Relaxed structures: Fm-3m Al(110) on I4/mcm Hf2Ge(211)

12 cells of Al(110) on 3 of Hf2Ge(211), with [1-10] along [01-1]; the film is strained by −0.2% and −0.8% in the plane and +0.8% along its normal. The learned potential PET-MAD placed the film on the substrate, for up to three pairs of terminations. DFT then relaxed up to 6 Å on each side of the interface, with the rest of the substrate held and the rest of the film rigid, and the same atoms of each slab alone.

The interface (Al108Ge30Hf60), relaxed in r2SCAN+rVV10:
198
Lattice="-1.4598 8.2919 0 -16.0245 0 0 0 0 38.4" pbc="T T F"
Ge -11.379 1.463 6.885
Ge -6.037 1.463 6.885
Ge -0.696 1.463 6.885
Hf -14.17 5.146 7.38
Hf -8.828 5.146 7.38
Hf -3.487 5.146 7.38
Hf -16.949 7.273 7.642
Hf -11.607 7.273 7.642
Hf -6.266 7.273 7.642
Hf -14.147 1.94 7.75
Hf -8.806 1.94 7.75
Hf -3.464 1.94 7.75
Hf -11.601 3.979 8.072
Hf -6.259 3.979 8.072
Hf -0.918 3.979 8.072
Ge -14.238 7.856 8.106
Ge -8.896 7.856 8.106
Ge -3.554 7.856 8.106
Ge -15.552 5.925 9.598
Ge -10.21 5.925 9.598
Ge -4.869 5.925 9.598
Hf -11.368 1.394 9.805
Hf -6.027 1.394 9.805
Hf -0.685 1.394 9.805
Hf -14.165 3.535 10.132
Hf -8.824 3.535 10.132
Hf -3.483 3.535 10.132
Hf -12.888 6.423 10.267
Hf -7.547 6.423 10.267
Hf -2.205 6.423 10.267
Hf -14.19 0.246 10.566
Hf -8.848 0.246 10.566
Hf -3.507 0.246 10.566
Ge -11.496 4.028 10.868
Ge -6.154 4.028 10.868
Ge -0.813 4.028 10.868
Ge -12.79 2.13 12.135
Ge -7.448 2.13 12.135
Ge -2.107 2.13 12.135
Hf -15.422 5.916 12.378
Hf -10.081 5.916 12.378
Hf -4.739 5.916 12.378
Hf -12.873 8.032 12.688
Hf -7.531 8.032 12.688
Hf -2.19 8.032 12.688
Hf -15.46 2.624 12.865
Hf -10.119 2.624 12.865
Hf -4.778 2.624 12.865
Hf -12.911 4.74 13.175
Hf -7.569 4.74 13.175
Hf -2.228 4.74 13.175
Ge -14.084 0.235 13.418
Ge -8.742 0.235 13.418
Ge -3.401 0.235 13.418
Ge -16.855 6.632 14.711
Ge -11.501 6.619 14.705
Ge -6.156 6.645 14.695
Hf -7.308 2.108 14.915
Hf -12.67 2.098 14.96
Hf -1.995 2.134 14.954
Hf -4.782 4.248 15.244
Hf -15.469 4.228 15.265
Hf -10.138 4.244 15.253
Hf -14.172 7.075 15.405
Hf -8.831 7.117 15.45
Hf -3.5 7.14 15.477
Hf -10.149 0.906 15.75
Hf -4.8 0.974 15.729
Hf -15.505 0.942 15.761
Ge -7.462 4.737 15.935
Ge -12.79 4.679 16.006
Ge -2.154 4.758 15.976
Ge -8.756 2.813 17.128
Ge -14.056 2.769 17.331
Ge -3.387 2.871 17.309
Hf -11.368 6.558 17.506
Hf -6.073 6.635 17.489
Hf -16.87 6.672 17.545
Hf -12.728 0.28 17.797
Hf -6.084 3.31 17.82
Hf -0.709 3.354 17.827
Hf -7.355 0.439 17.886
Hf -2.002 0.483 17.894
Hf -11.397 3.236 18.026
Hf -14.337 5.363 18.222
Hf -8.71 5.45 18.322
Hf -3.593 5.432 18.404
Ge -4.642 0.935 18.503
Ge -10.105 0.822 18.592
Ge -15.392 0.962 18.635
Al -8.452 2.652 19.619
Al -1.277 5.094 19.926
Al -12.871 6.947 19.929
Al -6.176 4.963 19.999
Al -10.14 7.283 20.134
Al -7.121 7.518 20.051
Al -2.163 7.601 20.235
Al -12.581 1.254 20.341
Al -1.296 2.302 20.266
Al -13.005 3.957 20.272
Al -10.335 4.582 20.32
Al -15.51 7.198 20.283
Al -5.657 2.28 20.37
Al -4.426 6.656 21.161
Al -3.305 1.087 21.366
Al -3.546 3.985 21.357
Al -15.377 4.358 21.364
Al -15.06 1.556 21.553
Al -7.225 0.595 21.735
Al -8.239 5.878 21.667
Al -10.697 0.06 21.933
Al -11.233 2.705 21.969
Al -7.583 3.32 21.956
Al -11.908 5.602 22.081
Al -1.69 5.701 22.683
Al -0.943 0.081 22.924
Al -1.358 2.871 22.935
Al -14.302 6.469 22.873
Al -6.345 7.717 22.877
Al -5.729 5.01 22.968
Al -5.248 2.249 23.059
Al -13.509 3.634 23.142
Al -13.04 0.856 23.155
Al -10.107 7.147 23.236
Al -9.152 1.639 23.32
Al -9.712 4.377 23.274
Al -3.069 1.177 24.41
Al -3.498 3.988 24.387
Al -15.766 4.649 24.439
Al -4.045 6.703 24.402
Al -6.917 0.523 24.538
Al -15.266 1.853 24.456
Al -7.893 6.05 24.532
Al -16.267 7.4 24.483
Al -11.38 2.577 24.641
Al -7.409 3.302 24.617
Al -12.36 8.085 24.594
Al -11.87 5.35 24.659
Al -0.903 0.164 25.962
Al -13.043 0.855 25.962
Al -9.159 1.546 25.962
Al -5.274 2.237 25.962
Al -1.39 2.928 25.962
Al -13.53 3.619 25.962
Al -9.646 4.31 25.962
Al -5.761 5.001 25.962
Al -1.877 5.692 25.962
Al -14.017 6.383 25.962
Al -10.132 7.074 25.962
Al -6.248 7.765 25.962
Al -6.975 0.507 27.406
Al -3.09 1.198 27.406
Al -15.23 1.889 27.406
Al -11.346 2.58 27.406
Al -7.461 3.271 27.406
Al -3.577 3.962 27.406
Al -15.717 4.653 27.406
Al -11.832 5.344 27.406
Al -7.948 6.035 27.406
Al -4.063 6.726 27.406
Al -16.203 7.417 27.406
Al -12.319 8.108 27.406
Al -0.903 0.159 28.788
Al -13.043 0.85 28.788
Al -9.158 1.541 28.788
Al -5.274 2.232 28.788
Al -1.389 2.923 28.788
Al -13.529 3.614 28.788
Al -9.645 4.305 28.788
Al -5.76 4.996 28.788
Al -1.876 5.687 28.788
Al -14.016 6.378 28.788
Al -10.131 7.069 28.788
Al -6.247 7.76 28.788
Al -6.971 0.499 30.261
Al -3.087 1.19 30.261
Al -15.227 1.881 30.261
Al -11.343 2.572 30.261
Al -7.458 3.263 30.261
Al -3.574 3.954 30.261
Al -15.714 4.645 30.261
Al -11.829 5.336 30.261
Al -7.945 6.027 30.261
Al -4.06 6.718 30.261
Al -16.2 7.409 30.261
Al -12.316 8.1 30.261
Al -0.9 0.152 31.596
Al -13.04 0.843 31.596
Al -9.155 1.534 31.596
Al -5.271 2.225 31.596
Al -1.386 2.916 31.596
Al -13.526 3.607 31.596
Al -9.642 4.298 31.596
Al -5.757 4.989 31.596
Al -1.873 5.68 31.596
Al -14.013 6.371 31.596
Al -10.128 7.062 31.596
Al -6.244 7.753 31.596

The strained slab of Fm-3m Al(110) alone (Al108), relaxed in r2SCAN+rVV10:
108
Lattice="-1.4598 8.2919 0 -16.0245 0 0 0 0 25.6" pbc="T T F"
Al -0.892 0.106 7.145
Al -13.032 0.797 7.145
Al -9.148 1.488 7.145
Al -5.263 2.179 7.145
Al -1.379 2.87 7.145
Al -13.518 3.561 7.145
Al -9.634 4.252 7.145
Al -5.749 4.943 7.145
Al -1.865 5.634 7.145
Al -14.005 6.325 7.145
Al -10.12 7.016 7.145
Al -6.236 7.707 7.145
Al -6.962 0.452 8.473
Al -3.078 1.143 8.474
Al -15.218 1.834 8.474
Al -11.333 2.525 8.473
Al -7.449 3.216 8.473
Al -3.564 3.907 8.474
Al -15.704 4.598 8.474
Al -11.82 5.289 8.473
Al -7.935 5.98 8.473
Al -4.051 6.671 8.474
Al -16.191 7.362 8.474
Al -12.306 8.053 8.473
Al -0.892 0.108 9.947
Al -13.032 0.799 9.947
Al -9.148 1.49 9.947
Al -5.263 2.181 9.947
Al -1.379 2.872 9.947
Al -13.519 3.563 9.947
Al -9.634 4.254 9.947
Al -5.75 4.945 9.947
Al -1.865 5.636 9.947
Al -14.005 6.327 9.947
Al -10.121 7.018 9.947
Al -6.236 7.709 9.947
Al -6.963 0.456 11.328
Al -3.078 1.147 11.328
Al -15.218 1.838 11.328
Al -11.334 2.529 11.328
Al -7.449 3.22 11.328
Al -3.565 3.911 11.328
Al -15.705 4.602 11.328
Al -11.82 5.293 11.328
Al -7.936 5.984 11.328
Al -4.051 6.675 11.328
Al -16.191 7.366 11.328
Al -12.307 8.057 11.328
Al -0.893 0.114 12.792
Al -13.033 0.805 12.792
Al -9.149 1.496 12.792
Al -5.264 2.187 12.792
Al -1.38 2.878 12.792
Al -13.52 3.569 12.792
Al -9.635 4.26 12.792
Al -5.751 4.951 12.792
Al -1.866 5.642 12.792
Al -14.006 6.333 12.792
Al -10.122 7.024 12.792
Al -6.237 7.715 12.792
Al -6.964 0.457 14.236
Al -3.08 1.148 14.236
Al -15.22 1.839 14.236
Al -11.335 2.53 14.236
Al -7.451 3.22 14.236
Al -3.566 3.912 14.236
Al -15.706 4.603 14.236
Al -11.822 5.293 14.236
Al -7.937 5.985 14.236
Al -4.053 6.676 14.236
Al -16.193 7.367 14.236
Al -12.308 8.057 14.236
Al -0.892 0.109 15.618
Al -13.032 0.8 15.618
Al -9.148 1.491 15.618
Al -5.263 2.182 15.618
Al -1.379 2.873 15.618
Al -13.519 3.564 15.618
Al -9.634 4.255 15.618
Al -5.75 4.946 15.618
Al -1.865 5.636 15.618
Al -14.005 6.327 15.618
Al -10.121 7.019 15.618
Al -6.236 7.71 15.618
Al -6.961 0.449 17.091
Al -3.076 1.14 17.091
Al -15.216 1.831 17.091
Al -11.332 2.522 17.091
Al -7.448 3.213 17.091
Al -3.563 3.904 17.091
Al -15.703 4.595 17.091
Al -11.819 5.286 17.091
Al -7.934 5.977 17.091
Al -4.05 6.668 17.091
Al -16.19 7.359 17.091
Al -12.305 8.05 17.091
Al -0.889 0.102 18.426
Al -13.029 0.793 18.426
Al -9.145 1.484 18.426
Al -5.26 2.175 18.426
Al -1.376 2.866 18.426
Al -13.516 3.557 18.426
Al -9.631 4.248 18.426
Al -5.747 4.939 18.426
Al -1.862 5.63 18.426
Al -14.002 6.321 18.426
Al -10.118 7.012 18.426
Al -6.233 7.703 18.426
